Relaxed structures: Fm-3m Ca(100) on Fddd TiSi2(001)

6 cells of Ca(100) on 5 of TiSi2(001), with [01-1] along [010]; the film is strained by +4.7% and +1.4% in the plane and −5.5% along its normal. The learned potential PET-MAD placed the film on the substrate, for up to three pairs of terminations. DFT then relaxed up to 6 Å on each side of the interface, with the rest of the substrate held and the rest of the film rigid, and the same atoms of each slab alone.

The interface (Ca30Si60Ti30), relaxed in r2SCAN+rVV10:
120
Lattice="7.1139 4.1312 0 -9.5546 8.2623 0 0 0 38.4" pbc="T T F"
Si 2.381 1.488 7.342
Si -0.024 2.642 7.344
Ti -2.403 4.13 7.32
Ti 2.353 4.13 7.32
Ti 7.11 4.13 7.32
Si -4.774 5.619 7.342
Si -0.018 5.619 7.342
Si 4.739 5.619 7.342
Si -7.18 6.773 7.344
Si -2.423 6.773 7.344
Si 2.334 6.773 7.344
Ti -4.802 8.261 7.32
Ti -0.046 8.261 7.32
Si -2.417 9.75 7.342
Si -4.822 10.904 7.344
Si -2.422 2.752 9.449
Si 2.334 2.752 9.449
Ti -0.022 4.131 9.423
Ti 4.735 4.131 9.423
Si -4.821 6.883 9.449
Si -0.065 6.883 9.449
Ti -7.177 8.262 9.423
Ti -2.421 8.262 9.423
Ti 2.336 8.262 9.423
Si -2.464 11.014 9.449
Si 0.021 1.376 9.45
Si -2.378 5.507 9.45
Si 2.378 5.507 9.45
Si -4.777 9.638 9.45
Si -0.021 9.638 9.45
Ti -1.2 2.065 11.558
Ti 3.556 2.065 11.558
Si -3.562 3.47 11.555
Si 1.195 3.47 11.555
Si 5.951 3.47 11.555
Si -1.241 4.792 11.555
Si 3.515 4.792 11.555
Ti -3.599 6.196 11.558
Ti 1.157 6.197 11.558
Si -5.961 7.601 11.555
Si -1.204 7.601 11.555
Si -8.396 8.923 11.555
Si -3.64 8.923 11.555
Si 1.116 8.923 11.555
Ti -1.242 10.328 11.558
Ti 1.154 2.056 13.667
Si -1.164 3.449 13.687
Si 3.543 3.461 13.678
Si -3.644 4.812 13.687
Si 1.139 4.788 13.696
Si 5.87 4.798 13.674
Ti -5.963 6.206 13.667
Ti -1.23 6.192 13.678
Ti 3.535 6.2 13.677
Si -8.32 7.576 13.697
Si -3.564 7.595 13.674
Si 1.167 7.604 13.696
Si -6.042 8.948 13.697
Si -1.238 8.932 13.679
Ti -3.624 10.328 13.687
Si 2.383 1.413 15.819
Si 4.661 2.739 15.809
Ti -2.405 4.131 15.761
Ti 2.346 4.117 15.843
Ti 7.085 4.142 15.78
Si -0.001 5.522 15.816
Si 4.723 5.513 15.827
Si -7.194 6.848 15.82
Si -2.42 6.879 15.827
Si 2.304 6.868 15.815
Ti -4.781 8.25 15.78
Ti -0.042 8.274 15.844
Si -2.356 9.653 15.811
Si 0.017 2.7 15.9
Si -4.829 5.559 15.901
Si -4.777 9.704 17.836
Si -2.489 10.951 17.836
Si -2.4 2.78 17.879
Ti 4.667 4.092 17.95
Si -2.424 5.483 17.881
Si 2.433 5.646 17.927
Si -0.137 6.744 17.928
Si -0.152 1.253 18.042
Ti -4.784 4.145 17.968
Ti -0.041 4.113 17.967
Si -4.677 7.004 18.04
Ti -7.19 8.266 17.959
Ti -2.379 8.298 17.95
Si 1.292 1.803 19.801
Si -6.131 6.463 19.793
Ca -1.549 2.295 20.591
Ca -3.298 5.962 20.592
Ca -5.341 9.328 20.602
Ca -1.944 11.332 20.601
Ca 2.187 4.528 20.653
Ca 0.08 7.871 20.653
Ca 1.299 1.742 23.061
Ca -6.156 6.524 23.061
Ca 4.889 3.784 23.332
Ca -0.659 5.15 23.334
Ca 2.914 7.245 23.334
Ca -2.633 8.611 23.331
Ca -1.43 2.41 25.86
Ca 2.127 4.476 25.86
Ca -3.429 5.853 25.86
Ca 0.127 7.919 25.86
Ca -5.429 9.296 25.86
Ca -1.872 11.361 25.86
Ca 1.349 1.717 28.484
Ca 4.906 3.782 28.484
Ca -0.65 5.159 28.484
Ca -6.206 6.536 28.484
Ca 2.907 7.225 28.484
Ca -2.65 8.602 28.484
Ca -1.426 2.401 31.065
Ca 2.131 4.467 31.065
Ca -3.425 5.844 31.065
Ca 0.132 7.909 31.065
Ca -5.424 9.286 31.065
Ca -1.868 11.352 31.065

The strained slab of Fm-3m Ca(100) alone (Ca30), relaxed in r2SCAN+rVV10:
30
Lattice="7.1139 4.1312 0 -9.5546 8.2623 0 0 0 24" pbc="T T F"
Ca -1.556 2.392 6.804
Ca 2.007 4.448 6.813
Ca -3.554 5.841 6.81
Ca 0.016 7.888 6.809
Ca -5.564 9.27 6.812
Ca -2.003 11.326 6.802
Ca 1.215 1.701 9.374
Ca 4.778 3.772 9.376
Ca -0.78 5.148 9.376
Ca -6.338 6.522 9.375
Ca 2.782 7.214 9.377
Ca -2.779 8.592 9.373
Ca -1.56 2.398 11.993
Ca 1.996 4.464 11.993
Ca -3.56 5.841 11.993
Ca -0.003 7.906 11.993
Ca -5.559 9.283 11.993
Ca -2.002 11.349 11.993
Ca 1.219 1.704 14.616
Ca 4.776 3.77 14.616
Ca -0.781 5.147 14.616
Ca -6.337 6.524 14.616
Ca 2.776 7.213 14.616
Ca -2.78 8.59 14.616
Ca -1.556 2.389 17.198
Ca 2.001 4.454 17.198
Ca -3.555 5.831 17.198
Ca 0.002 7.897 17.198
Ca -5.555 9.274 17.198
Ca -1.998 11.34 17.198
